Relaxed structures from a DFT study of these cases:
- RuO4 adsorbed on a full inhibitor layer of pivalic acid (bound by tBuCOOH → C5H9O2* + ½ H2; 3.9 per nm²) on bare TiN(100)
- the reaction RuO4 → RuO3* + O* at a full inhibitor layer of pivalic acid (bound by tBuCOOH → C5H9O2* + ½ H2; 3.9 per nm²) on bare TiN(100)
- the reaction [C5H8O2]H* + RuO4 → [C5H8O2]ORuO2(OH)* at a full inhibitor layer of pivalic acid (bound by tBuCOOH → C5H9O2* + ½ H2; 3.9 per nm²) on bare TiN(100)
- RuO4 adsorbed on a full inhibitor layer of pivalic acid (bound by tBuCOOH → C5H9O2* + ½ H2; 3.9 per nm²), less one molecule per cell, on bare TiN(100)

They can include metastable forms and reference structures, such as a clean host or a free molecule. Learned potentials proposed many of the starting structures, and made any amorphous part.

A slab (C35H63N80O14Ti80), relaxed in r2SCAN+rVV10 with the first 80 atoms held:
272
Lattice="13.3585 0 0 0 13.3585 0 0 0 25" pbc="T T F"
N 0 0 6
N 6.679 0 6
Ti 4.676 0.668 6
Ti 11.355 0.668 6
N 2.672 1.336 6
N 9.351 1.336 6
Ti 0.668 2.004 6
Ti 7.347 2.004 6
N 5.343 2.672 6
N 12.023 2.672 6
Ti 3.34 3.34 6
Ti 10.019 3.34 6
N 1.336 4.008 6
N 8.015 4.008 6
Ti 6.011 4.676 6
Ti 12.691 4.676 6
N 4.008 5.343 6
N 10.687 5.343 6
Ti 2.004 6.011 6
Ti 8.683 6.011 6
N 0 6.679 6
N 6.679 6.679 6
Ti 4.676 7.347 6
Ti 11.355 7.347 6
N 2.672 8.015 6
N 9.351 8.015 6
Ti 0.668 8.683 6
Ti 7.347 8.683 6
N 5.343 9.351 6
N 12.023 9.351 6
Ti 3.34 10.019 6
Ti 10.019 10.019 6
N 1.336 10.687 6
N 8.015 10.687 6
Ti 6.011 11.355 6
Ti 12.691 11.355 6
N 4.008 12.023 6
N 10.687 12.023 6
Ti 2.004 12.691 6
Ti 8.683 12.691 6
Ti 0 0 8.112
Ti 6.679 0 8.112
N 4.676 0.668 8.112
N 11.355 0.668 8.112
Ti 2.672 1.336 8.112
Ti 9.351 1.336 8.112
N 0.668 2.004 8.112
N 7.347 2.004 8.112
Ti 5.343 2.672 8.112
Ti 12.023 2.672 8.112
N 3.34 3.34 8.112
N 10.019 3.34 8.112
Ti 1.336 4.008 8.112
Ti 8.015 4.008 8.112
N 6.011 4.676 8.112
N 12.691 4.676 8.112
Ti 4.008 5.343 8.112
Ti 10.687 5.343 8.112
N 2.004 6.011 8.112
N 8.683 6.011 8.112
Ti 0 6.679 8.112
Ti 6.679 6.679 8.112
N 4.676 7.347 8.112
N 11.355 7.347 8.112
Ti 2.672 8.015 8.112
Ti 9.351 8.015 8.112
N 0.668 8.683 8.112
N 7.347 8.683 8.112
Ti 5.343 9.351 8.112
Ti 12.023 9.351 8.112
N 3.34 10.019 8.112
N 10.019 10.019 8.112
Ti 1.336 10.687 8.112
Ti 8.015 10.687 8.112
N 6.011 11.355 8.112
N 12.691 11.355 8.112
Ti 4.008 12.023 8.112
Ti 10.687 12.023 8.112
N 2.004 12.691 8.112
N 8.683 12.691 8.112
N -0.001 0.006 10.231
Ti 4.684 0.684 10.234
Ti 11.342 0.658 10.226
Ti 0.692 2.024 10.238
Ti 7.343 1.995 10.245
N 12.021 2.675 10.232
Ti 3.336 3.326 10.23
Ti 10.004 3.351 10.226
Ti 6.022 4.657 10.232
Ti 12.681 4.694 10.242
N 4.008 5.343 10.233
Ti 1.977 6.003 10.232
Ti 8.675 5.998 10.226
Ti 11.381 7.335 10.246
Ti 4.696 7.354 10.212
N 2.668 8.011 10.226
N 9.362 8.015 10.239
Ti 0.646 8.683 10.24
Ti 7.343 8.687 10.197
N 5.339 9.357 10.238
Ti 3.323 10.019 10.224
Ti 10.045 10.037 10.226
N 8.026 10.684 10.228
Ti 12.702 11.34 10.226
Ti 6.022 11.351 10.212
N 4.008 12.026 10.24
Ti 1.998 12.7 10.238
Ti 8.674 12.692 10.207
N 2.678 1.334 10.263
N 9.345 1.336 10.256
N 5.344 2.671 10.267
N 1.333 4.012 10.26
N 8.01 4 10.255
N 10.681 5.347 10.275
N 0 6.68 10.278
N 6.683 6.675 10.252
N 12.023 9.346 10.266
N 1.336 10.687 10.267
N 10.692 12.023 10.255
N 6.676 13.356 10.274
Ti 0.022 0.009 12.237
Ti 12.022 2.688 12.231
Ti 4.019 5.343 12.227
Ti 2.666 8.028 12.217
Ti 9.367 8.035 12.222
Ti 3.983 12.018 12.226
N 8.682 12.681 12.237
N 4.692 0.631 12.32
N 11.381 0.689 12.272
N 10.015 3.322 12.283
N 3.33 3.37 12.307
N 6.004 4.682 12.349
N 12.662 4.666 12.342
N 2.026 6.025 12.306
N 8.664 6.044 12.307
Ti 6.697 6.699 12.343
N 4.656 7.347 12.272
N 0.689 8.661 12.329
N 7.379 8.694 12.253
Ti 5.366 9.376 12.319
N 3.336 10.027 12.342
Ti 8.039 10.672 12.318
N 5.99 11.331 12.285
N 12.688 11.383 12.296
Ti 9.315 1.322 12.35
Ti 2.685 1.362 12.389
N 0.673 2.019 12.353
N 7.342 1.981 12.384
Ti 5.348 2.654 12.392
Ti 1.341 4.021 12.382
Ti 8 3.997 12.369
Ti 10.639 5.354 12.406
Ti 0.004 6.641 12.423
N 11.351 7.343 12.393
Ti 12.045 9.348 12.4
N 10.033 10.017 12.357
Ti 1.322 10.69 12.395
Ti 10.689 12.011 12.355
N 2.007 12.694 12.376
Ti 6.683 13.299 12.416
H 0.13 0.89 14.232
H 11.018 2.674 14.213
H 3.19 8.708 14.245
H 3.322 5.879 14.311
O 7.953 10.846 14.285
O 9.54 1.008 14.385
O 3.035 1.489 14.436
O 5.008 2.558 14.416
O 8.239 4.139 14.364
O 6.462 7.073 14.395
O 5.505 9.094 14.363
O 12.343 9.574 14.421
O 10.652 12.426 14.407
O 1.205 4.255 14.463
O 10.167 5.26 14.5
O 0.245 6.276 14.53
O 0.979 10.592 14.47
O 6.815 12.756 14.497
C 10.548 0.299 14.68
C 5.53 7.874 14.7
H 12.701 2.844 14.858
H 4.95 5.338 14.885
H 12.979 12.652 14.92
C 4.061 1.959 15.01
C 9.093 4.814 15.005
C 13.291 10.147 15.032
C 7.344 11.708 14.976
C 13.041 0.366 15.087
C 11.692 2.481 15.055
C 0.656 5.213 15.086
C 4.051 5.902 15.134
C 3.136 8.252 15.239
H 2.197 7.713 15.342
C 11.688 0.991 15.433
C 4.349 7.358 15.517
H 11.265 3.11 15.83
H 0.411 0.547 15.876
H 3.549 5.382 15.941
H 3.116 9.128 15.888
H 6.715 5.658 16.031
H 5.989 0.592 16.143
H 8.587 7.231 16.236
H 11.669 5.209 16.268
H 7.346 9.241 16.255
H 5.27 10.62 16.333
H 1.059 2.98 16.436
H 6.909 3.95 16.37
H 0.159 8.092 16.412
H 8.935 9.984 16.402
H 11.152 11.061 16.367
H 3.312 13.147 16.437
C 4.211 1.774 16.521
C 8.744 5.092 16.478
C 7.283 11.401 16.478
H 6.326 2.227 16.629
C 0.434 5.074 16.619
C 13.152 10.222 16.562
C 7.237 4.944 16.658
H 10.209 6.707 16.679
H 12.375 6.726 16.744
H 11.176 9.334 16.684
C 5.66 1.386 16.804
C 9.152 6.52 16.844
C 7.906 10.031 16.755
H 1.564 11.463 16.756
H 5.318 12.309 16.836
H 7.829 0.12 16.94
C 11.38 0.792 16.929
H 2.204 1.058 16.938
C 12.415 5.656 16.918
C 11.666 10.278 16.924
C 5.817 11.353 16.93
C 3.234 0.709 17.017
H 2.95 3.481 16.96
H 4.686 3.841 16.967
H 1.692 6.835 17.008
C 4.733 7.478 17.005
H 9.163 12.326 16.988
H 9.069 3.036 17.073
C 0.473 3.613 17.1
C 0.384 8.911 17.09
H 0.065 12.316 17.138
H 10.422 1.242 17.189
C 3.931 3.101 17.226
H 12.83 3.201 17.162
H 5.004 8.508 17.244
H 1.464 8.988 17.197
C 0.577 11.362 17.21
C 8.105 12.465 17.22
H 11.342 13.091 17.181
H 5.569 6.832 17.26
C 9.389 4.033 17.386
H 10.474 4.069 17.401
C 1.485 5.857 17.424
H 12.16 1.255 17.536
H 2.42 5.311 17.514
H 3.879 7.199 17.625
H 6.981 5.114 17.708
H 5.764 1.07 17.845
H 7.894 9.842 17.832
H 8.919 6.714 17.894
H 12.156 5.465 17.963
H 11.556 10.463 17.997
H 5.775 11.048 17.979
H 3.438 0.48 18.066
H 0.905 3.562 18.101
H 13.318 8.684 18.071
H 3.958 2.946 18.309
H 0.707 11.138 18.272
H 7.977 12.346 18.299
H 9.038 4.193 18.409
H 1.095 6 18.435

A slab (C35H63N80O18RuTi80), relaxed in r2SCAN+rVV10 with the first 80 atoms held:
277
Lattice="13.3585 0 0 0 13.3585 0 0 0 27.5" pbc="T T F"
N 0 0 6
N 6.679 0 6
Ti 4.676 0.668 6
Ti 11.355 0.668 6
N 2.672 1.336 6
N 9.351 1.336 6
Ti 0.668 2.004 6
Ti 7.347 2.004 6
N 5.343 2.672 6
N 12.023 2.672 6
Ti 3.34 3.34 6
Ti 10.019 3.34 6
N 1.336 4.008 6
N 8.015 4.008 6
Ti 6.011 4.676 6
Ti 12.691 4.676 6
N 4.008 5.343 6
N 10.687 5.343 6
Ti 2.004 6.011 6
Ti 8.683 6.011 6
N 0 6.679 6
N 6.679 6.679 6
Ti 4.676 7.347 6
Ti 11.355 7.347 6
N 2.672 8.015 6
N 9.351 8.015 6
Ti 0.668 8.683 6
Ti 7.347 8.683 6
N 5.343 9.351 6
N 12.023 9.351 6
Ti 3.34 10.019 6
Ti 10.019 10.019 6
N 1.336 10.687 6
N 8.015 10.687 6
Ti 6.011 11.355 6
Ti 12.691 11.355 6
N 4.008 12.023 6
N 10.687 12.023 6
Ti 2.004 12.691 6
Ti 8.683 12.691 6
Ti 0 0 8.112
Ti 6.679 0 8.112
N 4.676 0.668 8.112
N 11.355 0.668 8.112
Ti 2.672 1.336 8.112
Ti 9.351 1.336 8.112
N 0.668 2.004 8.112
N 7.347 2.004 8.112
Ti 5.343 2.672 8.112
Ti 12.023 2.672 8.112
N 3.34 3.34 8.112
N 10.019 3.34 8.112
Ti 1.336 4.008 8.112
Ti 8.015 4.008 8.112
N 6.011 4.676 8.112
N 12.691 4.676 8.112
Ti 4.008 5.343 8.112
Ti 10.687 5.343 8.112
N 2.004 6.011 8.112
N 8.683 6.011 8.112
Ti 0 6.679 8.112
Ti 6.679 6.679 8.112
N 4.676 7.347 8.112
N 11.355 7.347 8.112
Ti 2.672 8.015 8.112
Ti 9.351 8.015 8.112
N 0.668 8.683 8.112
N 7.347 8.683 8.112
Ti 5.343 9.351 8.112
Ti 12.023 9.351 8.112
N 3.34 10.019 8.112
N 10.019 10.019 8.112
Ti 1.336 10.687 8.112
Ti 8.015 10.687 8.112
N 6.011 11.355 8.112
N 12.691 11.355 8.112
Ti 4.008 12.023 8.112
Ti 10.687 12.023 8.112
N 2.004 12.691 8.112
N 8.683 12.691 8.112
N 13.356 0.005 10.239
Ti 4.682 0.686 10.235
Ti 11.333 0.65 10.22
Ti 0.696 2.026 10.232
Ti 7.345 1.997 10.249
N 12.02 2.672 10.238
Ti 3.332 3.324 10.23
Ti 9.997 3.353 10.225
Ti 6.027 4.652 10.234
Ti 12.68 4.693 10.229
N 4.01 5.339 10.227
Ti 1.98 5.996 10.222
Ti 8.677 5.997 10.229
N 6.685 6.674 10.25
Ti 11.375 7.343 10.24
Ti 4.699 7.353 10.2
N 2.67 8.011 10.215
N 9.362 8.018 10.244
Ti 0.646 8.689 10.222
Ti 7.347 8.688 10.204
N 5.342 9.357 10.239
Ti 3.326 10.022 10.218
Ti 10.043 10.045 10.238
N 8.027 10.685 10.239
Ti 12.694 11.337 10.235
Ti 6.026 11.351 10.216
N 4.01 12.027 10.238
Ti 2.001 12.697 10.227
Ti 8.679 12.69 10.214
N 6.677 -0.001 10.275
N 2.676 1.333 10.259
N 9.345 1.338 10.252
N 5.344 2.67 10.273
N 1.33 4.011 10.268
N 8.011 4.001 10.268
N 10.683 5.348 10.274
N -0.001 6.682 10.254
N 12.02 9.349 10.273
N 1.335 10.689 10.261
N 10.691 12.024 10.269
Ti 0.019 0.007 12.225
Ti 12.026 2.666 12.216
Ti 4.016 5.335 12.216
N 4.648 7.339 12.245
Ti 2.679 8.033 12.204
Ti 9.371 8.03 12.229
Ti 3.985 12.017 12.223
N 8.682 12.683 12.242
N 4.688 0.631 12.313
N 11.38 0.688 12.289
N 10.029 3.319 12.306
N 3.321 3.371 12.305
N 6.003 4.676 12.35
N 12.663 4.664 12.326
N 2.032 6.02 12.276
N 8.671 6.047 12.309
Ti 6.691 6.692 12.339
N 0.689 8.661 12.287
N 7.379 8.693 12.265
Ti 5.354 9.374 12.325
N 3.338 10.021 12.34
Ti 8.038 10.671 12.339
N 5.989 11.331 12.294
N 12.689 11.387 12.326
Ti 9.327 1.338 12.355
Ti 2.663 1.361 12.383
N 0.66 2.01 12.375
N 7.339 1.991 12.387
Ti 5.346 2.651 12.403
Ti 1.323 4.031 12.405
Ti 8.008 4.008 12.402
Ti 10.661 5.337 12.412
Ti 0.002 6.669 12.37
N 11.355 7.348 12.374
Ti 12.048 9.36 12.42
N 10.035 10.021 12.379
Ti 1.336 10.678 12.394
Ti 10.686 12.042 12.398
N 2.003 12.691 12.363
Ti 6.682 13.307 12.412
O 9.457 1.05 14.33
H 3.414 5.676 14.288
H 2.483 7.644 14.292
O 5.426 9.024 14.34
O 7.929 10.884 14.314
O 2.975 1.487 14.388
O 4.965 2.518 14.418
O 8.264 4.266 14.412
O 0.257 6.423 14.358
O 6.361 6.997 14.351
O 1.09 10.465 14.411
O 1.127 4.372 14.514
O 10.267 5.255 14.475
O 12.432 9.502 14.458
O 10.621 12.502 14.475
O 6.788 12.803 14.488
C 5.43 7.797 14.659
C 10.269 0.276 14.917
H 12.767 0.459 14.907
H 12.255 2.154 14.863
C 3.99 1.947 14.991
C 9.15 4.943 15.007
C 0.602 5.405 15.03
H 3.203 9.129 15.022
C 0.064 10.039 15.034
C 7.266 11.731 14.975
H 4.945 5.205 15.109
C 4.033 5.792 15.191
C 3.01 8.069 15.16
H 8.309 7.408 15.397
C 12.349 1.271 15.505
C 4.269 7.271 15.482
H 5.001 11.128 15.676
H 10.258 2.921 15.796
H 2.268 7.963 15.942
H 3.407 5.357 15.962
H 6.658 5.448 16.042
C 10.978 0.895 16.117
H 11.682 6.322 16.05
H 9.942 7.359 16.083
H 6.98 9.233 16.137
H 13.162 12.431 16.09
C 8.909 7.046 16.231
H 13.069 1.512 16.284
H 12.234 3.807 16.303
H 12.93 7.495 16.348
H 3.328 13.078 16.314
H 6.004 0.886 16.411
C 8.798 5.519 16.388
H 11.192 10.506 16.423
C 7.009 11.382 16.439
H 1.453 11.897 16.387
C 4.03 1.789 16.506
C 0.246 5.459 16.531
C 0.002 10.316 16.546
C 10.259 2.154 16.567
H 2.505 3.31 16.626
H 8.555 9.888 16.571
C 5.471 11.486 16.604
H 6.007 2.602 16.697
C 12.54 6.541 16.68
C 0.418 11.782 16.699
H 5.179 12.528 16.713
H 2.095 0.868 16.776
H 9.22 1.933 16.822
H 7.324 4.023 16.842
C 7.384 5.108 16.772
C 7.484 9.97 16.755
C 3.146 0.608 16.915
C 5.486 1.68 16.944
H 0.483 3.336 16.854
C 13.067 4.096 16.938
C 4.667 7.497 16.955
H 7.628 0.033 17.087
C 3.428 3.042 17.14
H 4.125 3.878 17.096
H 8.534 7.517 17.142
H 11.734 8.971 17.067
H 2.04 9.75 17.087
C 11.946 10.038 17.058
H 11.264 12.315 17.09
H 10.743 4.964 17.239
H 1.876 6.745 17.238
H 5.627 7.034 17.178
H 4.735 8.563 17.173
H 8.87 12.141 17.155
C 7.813 12.343 17.317
C 11.115 13.354 17.344
H 0.838 8.473 17.409
C 1.016 9.543 17.399
H 10.755 2.541 17.456
H 2.161 5.027 17.516
C 9.71 5.07 17.536
C 1.402 5.8 17.478
H 3.918 7.052 17.612
O 4.926 10.657 17.605
H 12.225 6.622 17.722
H 0.336 12.082 17.744
H 7.144 5.525 17.754
H 7.285 9.745 17.804
H 11.96 0.327 17.949
H 10.222 0.079 17.962
H 3.304 0.365 17.968
H 5.546 1.529 18.024
H 9.366 4.126 17.952
H 12.724 4.126 17.975
H 11.845 10.409 18.08
H 3.2 2.841 18.19
H 9.66 5.819 18.329
H 0.922 9.901 18.426
H 7.61 12.163 18.376
H 0.985 5.894 18.484
H 5.665 12.924 18.481
Ru 4.57 11.014 19.44
O 5.321 12.748 19.366
O 2.893 11.149 19.636
O 5.573 10.011 20.358

A slab (C35H63N80O18RuTi80), relaxed in r2SCAN+rVV10 with the first 80 atoms held:
277
Lattice="13.3585 0 0 0 13.3585 0 0 0 27.5" pbc="T T F"
N 0 0 6
N 6.679 0 6
Ti 4.676 0.668 6
Ti 11.355 0.668 6
N 2.672 1.336 6
N 9.351 1.336 6
Ti 0.668 2.004 6
Ti 7.347 2.004 6
N 5.343 2.672 6
N 12.023 2.672 6
Ti 3.34 3.34 6
Ti 10.019 3.34 6
N 1.336 4.008 6
N 8.015 4.008 6
Ti 6.011 4.676 6
Ti 12.691 4.676 6
N 4.008 5.343 6
N 10.687 5.343 6
Ti 2.004 6.011 6
Ti 8.683 6.011 6
N 0 6.679 6
N 6.679 6.679 6
Ti 4.676 7.347 6
Ti 11.355 7.347 6
N 2.672 8.015 6
N 9.351 8.015 6
Ti 0.668 8.683 6
Ti 7.347 8.683 6
N 5.343 9.351 6
N 12.023 9.351 6
Ti 3.34 10.019 6
Ti 10.019 10.019 6
N 1.336 10.687 6
N 8.015 10.687 6
Ti 6.011 11.355 6
Ti 12.691 11.355 6
N 4.008 12.023 6
N 10.687 12.023 6
Ti 2.004 12.691 6
Ti 8.683 12.691 6
Ti 0 0 8.112
Ti 6.679 0 8.112
N 4.676 0.668 8.112
N 11.355 0.668 8.112
Ti 2.672 1.336 8.112
Ti 9.351 1.336 8.112
N 0.668 2.004 8.112
N 7.347 2.004 8.112
Ti 5.343 2.672 8.112
Ti 12.023 2.672 8.112
N 3.34 3.34 8.112
N 10.019 3.34 8.112
Ti 1.336 4.008 8.112
Ti 8.015 4.008 8.112
N 6.011 4.676 8.112
N 12.691 4.676 8.112
Ti 4.008 5.343 8.112
Ti 10.687 5.343 8.112
N 2.004 6.011 8.112
N 8.683 6.011 8.112
Ti 0 6.679 8.112
Ti 6.679 6.679 8.112
N 4.676 7.347 8.112
N 11.355 7.347 8.112
Ti 2.672 8.015 8.112
Ti 9.351 8.015 8.112
N 0.668 8.683 8.112
N 7.347 8.683 8.112
Ti 5.343 9.351 8.112
Ti 12.023 9.351 8.112
N 3.34 10.019 8.112
N 10.019 10.019 8.112
Ti 1.336 10.687 8.112
Ti 8.015 10.687 8.112
N 6.011 11.355 8.112
N 12.691 11.355 8.112
Ti 4.008 12.023 8.112
Ti 10.687 12.023 8.112
N 2.004 12.691 8.112
N 8.683 12.691 8.112
N 13.356 0.005 10.239
Ti 4.682 0.687 10.235
Ti 11.333 0.65 10.22
Ti 0.696 2.026 10.233
Ti 7.346 1.997 10.249
N 12.02 2.672 10.238
Ti 3.332 3.324 10.229
Ti 9.996 3.353 10.226
Ti 6.028 4.652 10.234
Ti 12.68 4.693 10.229
N 4.01 5.34 10.226
Ti 1.98 5.996 10.223
Ti 8.678 5.997 10.229
N 6.686 6.674 10.25
Ti 11.375 7.343 10.24
Ti 4.698 7.354 10.201
N 2.669 8.011 10.216
N 9.362 8.018 10.244
Ti 0.646 8.689 10.223
Ti 7.346 8.688 10.204
N 5.342 9.357 10.239
Ti 3.326 10.02 10.219
Ti 10.043 10.045 10.238
N 8.027 10.685 10.239
Ti 12.694 11.337 10.235
Ti 6.026 11.35 10.216
N 4.01 12.027 10.238
Ti 2.001 12.697 10.227
Ti 8.679 12.69 10.214
N 2.676 1.333 10.26
N 9.345 1.338 10.253
N 5.345 2.67 10.272
N 1.33 4.011 10.268
N 8.012 4.001 10.268
N 10.683 5.347 10.274
N -0.001 6.682 10.254
N 12.02 9.349 10.273
N 1.335 10.689 10.261
N 10.691 12.024 10.269
N 6.677 13.357 10.275
Ti 0.019 0.007 12.225
Ti 12.026 2.666 12.216
Ti 4.017 5.334 12.215
N 4.649 7.339 12.247
Ti 2.678 8.033 12.209
Ti 9.371 8.031 12.229
Ti 3.985 12.017 12.223
N 8.682 12.682 12.243
N 4.688 0.631 12.313
N 11.38 0.688 12.289
N 10.028 3.318 12.306
N 3.321 3.372 12.303
N 6.003 4.676 12.349
N 12.662 4.663 12.325
N 2.032 6.018 12.277
N 8.671 6.047 12.309
Ti 6.692 6.692 12.339
N 0.689 8.661 12.288
N 7.379 8.693 12.264
Ti 5.355 9.374 12.325
N 3.338 10.022 12.34
Ti 8.038 10.672 12.339
N 5.989 11.331 12.294
N 12.689 11.387 12.326
Ti 9.326 1.337 12.356
Ti 2.664 1.361 12.384
N 0.661 2.01 12.375
N 7.34 1.991 12.388
Ti 5.347 2.651 12.402
Ti 1.323 4.03 12.404
Ti 8.009 4.008 12.403
Ti 10.66 5.337 12.413
Ti 0.001 6.668 12.369
N 11.355 7.348 12.375
Ti 12.049 9.36 12.421
N 10.035 10.021 12.378
Ti 1.336 10.679 12.393
Ti 10.686 12.041 12.398
N 2.003 12.691 12.363
Ti 6.681 13.306 12.413
O 9.46 1.048 14.332
H 3.435 5.635 14.298
O 6.37 7.003 14.349
H 2.47 7.561 14.273
O 5.428 9.027 14.342
O 7.927 10.882 14.313
O 2.978 1.491 14.389
O 4.967 2.522 14.414
O 8.261 4.269 14.415
O 0.25 6.417 14.357
O 1.092 10.469 14.408
O 1.13 4.37 14.512
O 10.267 5.252 14.474
O 12.434 9.505 14.461
O 10.624 12.5 14.476
O 6.784 12.798 14.492
C 5.432 7.798 14.652
C 10.273 0.274 14.918
H 12.772 0.453 14.903
H 12.261 2.149 14.853
H 3.186 9.094 14.924
C 3.995 1.949 14.989
C 9.149 4.946 15.007
C 0.601 5.401 15.028
C 0.068 10.042 15.034
C 7.266 11.729 14.977
H 4.976 5.205 15.119
C 2.999 8.04 15.112
C 4.055 5.778 15.196
H 8.327 7.419 15.398
C 12.357 1.268 15.498
C 4.267 7.265 15.464
H 5.006 11.127 15.722
H 10.268 2.921 15.794
H 2.262 7.973 15.904
H 3.439 5.344 15.976
H 6.664 5.492 16.048
C 10.987 0.894 16.115
H 11.683 6.309 16.059
H 9.966 7.355 16.069
H 13.179 12.434 16.102
C 8.932 7.053 16.228
H 6.993 9.232 16.15
H 13.079 1.512 16.274
H 12.244 3.798 16.314
H 3.349 13.071 16.3
H 6.017 0.878 16.384
C 8.804 5.527 16.388
H 12.928 7.488 16.352
H 11.205 10.505 16.44
C 7.027 11.381 16.445
H 1.47 11.893 16.388
C 4.046 1.782 16.502
C 0.252 5.454 16.531
C 0.016 10.314 16.547
C 10.268 2.154 16.566
H 2.521 3.3 16.65
H 8.576 9.888 16.552
C 5.494 11.485 16.64
H 6.027 2.592 16.679
C 12.542 6.531 16.685
C 0.436 11.779 16.705
H 2.115 0.854 16.776
H 9.23 1.933 16.821
H 7.306 4.054 16.846
C 7.385 5.138 16.776
C 7.509 9.97 16.755
H 5.203 12.526 16.757
C 3.167 0.597 16.909
C 5.507 1.67 16.927
H 0.498 3.332 16.854
C 13.08 4.089 16.942
C 4.648 7.525 16.937
H 7.643 0.035 17.09
H 4.144 3.866 17.11
H 8.57 7.529 17.141
H 4.699 8.596 17.135
H 11.751 8.97 17.079
H 2.057 9.738 17.063
C 11.963 10.037 17.069
H 8.899 12.155 17.117
H 11.277 12.316 17.09
C 3.448 3.029 17.153
H 10.744 4.949 17.238
H 1.889 6.741 17.214
H 5.614 7.084 17.176
C 7.844 12.346 17.308
C 11.13 13.356 17.343
H 0.852 8.465 17.393
C 1.036 9.534 17.386
H 10.764 2.541 17.454
H 2.171 5.025 17.507
C 9.712 5.066 17.535
C 1.414 5.801 17.468
H 3.902 7.081 17.597
H 12.231 6.61 17.729
O 4.974 10.657 17.656
H 7.154 5.559 17.757
H 7.329 9.748 17.809
H 0.361 12.073 17.752
H 11.98 0.33 17.941
H 9.357 4.125 17.949
H 10.242 0.082 17.967
H 3.331 0.347 17.959
H 5.574 1.511 18.005
H 12.744 4.119 17.982
H 11.87 10.408 18.092
H 3.231 2.818 18.203
H 9.67 5.815 18.33
H 0.955 9.889 18.415
H 7.673 12.155 18.371
H 1.005 5.906 18.475
H 5.764 12.908 18.529
O 5.357 12.768 19.394
Ru 4.551 11.06 19.466
O 2.871 11.244 19.586
O 5.484 10.051 20.448
